Relaxed surfaces of Ge3GaO4Sc4 (P-4m2)

Miller indices refer to the conventional cell with roughly a = 3.7 Å, c = 13.7 Å. A slab's termination, or an adsorbate's site, needn't be the most stable one. Unless it was free, the lattice is the bulk crystal's, which may come from another functional.

A (001) slab (1 Ga, 3 Ge, 4 O and 4 Sc atoms), relaxed in r2SCAN with the first 5 atoms held:
12
Lattice="3.7086 0 0 0 3.7086 0 0 0 26.0946" pbc="T T F"
Ge 0 0 11.803
Ge 1.854 1.854 11.803
Sc 0 1.854 14.25
O 0 0 15.217
O 1.854 1.854 15.204
Sc 0 1.854 7.61
O 0 0 8.399
O 1.854 1.854 8.398
Sc 1.854 0 9.475
Sc 1.854 0 16.145
Ge 1.854 1.854 18.645
Ga 0 0 18.777

A (102) slab (4 Ga, 12 Ge, 16 O and 16 Sc atoms), relaxed in r2SCAN with the first 24 atoms held:
48
Lattice="3.7086 0 0 0 15.5634 0 0 0 26.3243" pbc="T T F"
O 1.854 0.338 10.71
Ga 0 4.247 10.72
O 1.854 8.156 10.73
Ge 0 12.029 10.72
Sc 0 1.176 11.165
Sc 0 8.994 11.184
Sc 1.854 6.434 11.906
Sc 1.854 14.179 11.886
O 0 15.029 12.347
Ge 1.854 3.363 12.35
O 0 7.26 12.354
Ge 1.854 11.145 12.35
Ga 0 2.479 13.98
O 1.854 6.388 13.99
Ge 0 10.261 13.98
O 1.854 14.134 13.971
Sc 0 7.227 14.445
Sc 0 14.972 14.425
Sc 1.854 12.412 15.146
Sc 1.854 4.666 15.166
Ge 1.854 1.596 15.611
O 0 5.493 15.614
Ge 1.854 9.377 15.611
O 0 13.262 15.607
O 1.854 2.129 7.48
O 1.854 10.016 7.484
Ge 0 13.701 7.534
Ga 0 6.101 7.737
Sc 0 2.88 8.007
Sc 0 10.77 7.965
Sc 1.854 0.406 8.609
Sc 1.854 8.307 8.629
Ge 1.854 12.962 9.025
O 0 1.182 9.093
Ge 1.854 5.032 9.058
O 0 9.073 9.117
Ga 0 0.717 17.236
O 1.854 4.63 17.24
O 1.854 12.353 17.221
Ge 0 8.443 17.309
Sc 0 5.4 17.719
Sc 0 13.146 17.712
Sc 1.854 2.909 18.338
Sc 1.854 10.665 18.363
Ge 1.854 15.441 18.687
O 0 3.652 18.831
Ge 1.854 7.693 18.788
O 0 11.42 18.85

A (103) slab (4 Ga, 12 Ge, 16 O and 16 Sc atoms), relaxed in r2SCAN with the first 16 atoms held:
48
Lattice="3.7086 0 0 0 17.6348 0 0 0 26.3921" pbc="T T F"
Sc 1.854 2.558 11.165
O 1.854 12.084 11.74
O 0 3.288 11.758
Sc 0 12.823 12.342
Ge 1.854 7.106 12.473
Ga 0 15.923 12.473
Sc 1.854 10.174 12.577
O 1.854 2.128 13.205
O 0 10.924 13.187
Sc 0 2.868 13.806
Ge 0 5.936 13.911
Ge 1.854 14.754 13.911
Sc 1.854 0.219 14.042
O 0 0.948 14.635
O 1.854 9.744 14.618
Sc 0 10.484 15.219
O 1.854 6.79 7.509
Sc 0 7.466 8.101
Ge 1.854 2.017 8.217
Ge 0 10.484 8.156
Sc 1.854 4.904 8.424
O 0 5.544 8.905
O 1.854 14.452 8.871
Ga 0 0.66 9.236
Ge 1.854 9.514 9.509
Sc 0 15.125 9.489
Sc 1.854 12.568 9.691
O 0 13.263 10.314
O 1.854 4.531 10.418
Ge 1.854 17.136 10.932
Sc 0 5.228 11.023
Ge 0 8.32 10.964
Ge 1.854 4.721 15.42
Sc 1.854 7.826 15.389
Ga 0 13.47 15.415
O 0 8.549 16.045
O 1.854 17.416 16.074
Sc 0 0.46 16.683
Ge 0 3.496 16.858
Sc 1.854 15.526 16.858
Ge 1.854 12.38 17.004
O 1.854 7.447 17.509
O 0 16.165 17.46
Sc 0 8.049 18.019
Ge 1.854 2.527 18.224
Ga 0 11.032 18.229
Sc 1.854 5.5 18.288
O 0 6.179 18.898

A (203) slab (6 Ga, 18 Ge, 24 O and 24 Sc atoms), relaxed in r2SCAN with the first 27 atoms held:
72
Lattice="3.7086 0 0 0 29.5399 0 0 0 26.0653" pbc="T T F"
Sc 1.854 8.642 10.964
O 0 9.513 11.318
O 1.854 24.295 11.323
Ge 1.854 5.639 11.744
Ga 0 20.409 11.744
Sc 0 25.178 11.682
Sc 1.854 0.87 11.807
O 0 1.765 12.171
O 1.854 16.523 12.166
Sc 0 17.406 12.525
Ge 0 12.675 12.603
Ge 1.854 27.445 12.603
Sc 1.854 22.713 12.681
O 1.854 8.827 13.04
O 0 23.584 13.035
Sc 0 9.71 13.4
Ga 0 4.941 13.462
Sc 1.854 14.941 13.525
Ge 1.854 19.711 13.462
O 1.854 1.055 13.884
O 0 15.837 13.889
Sc 0 1.938 14.243
Ge 1.854 11.976 14.321
Ge 0 26.746 14.321
Sc 1.854 7.245 14.399
O 0 8.116 14.753
O 1.854 22.898 14.758
Ge 0 29.499 7.45
O 1.854 25.822 7.895
Sc 0 26.649 8.284
Sc 1.854 2.267 8.485
O 0 3.126 8.696
O 1.854 17.854 8.707
Ga 0 21.919 8.727
Sc 0 18.666 9.137
Ge 1.854 28.945 9.058
Ge 0 13.958 9.222
Sc 1.854 24.27 9.215
O 1.854 10.232 9.607
O 0 25.074 9.622
Sc 0 11.044 9.99
Ge 1.854 20.809 9.985
Sc 1.854 16.306 10.071
Ga 0 6.428 10.243
O 1.854 2.47 10.464
O 0 17.161 10.467
Sc 0 3.356 10.789
Ge 1.854 13.363 10.807
Ge 0 28.214 10.801
Ga 0 19.113 15.164
Sc 0 23.724 15.153
Ge 1.854 4.245 15.298
Sc 1.854 29.007 15.345
O 0 0.376 15.624
O 1.854 15.117 15.583
Ge 1.854 26.077 15.889
Sc 0 15.96 15.982
Ge 0 11.243 16.11
Sc 1.854 21.326 16.061
O 1.854 7.451 16.462
O 0 22.134 16.471
Ge 1.854 18.348 16.634
Ga 0 3.614 16.922
Sc 0 8.284 16.858
Sc 1.854 13.561 16.902
O 0 14.374 17.304
O 1.854 29.364 17.417
Sc 0 0.665 17.603
Ge 1.854 10.657 17.694
Sc 1.854 5.912 17.81
O 0 6.715 18.198
Ge 1.854 3.006 18.481
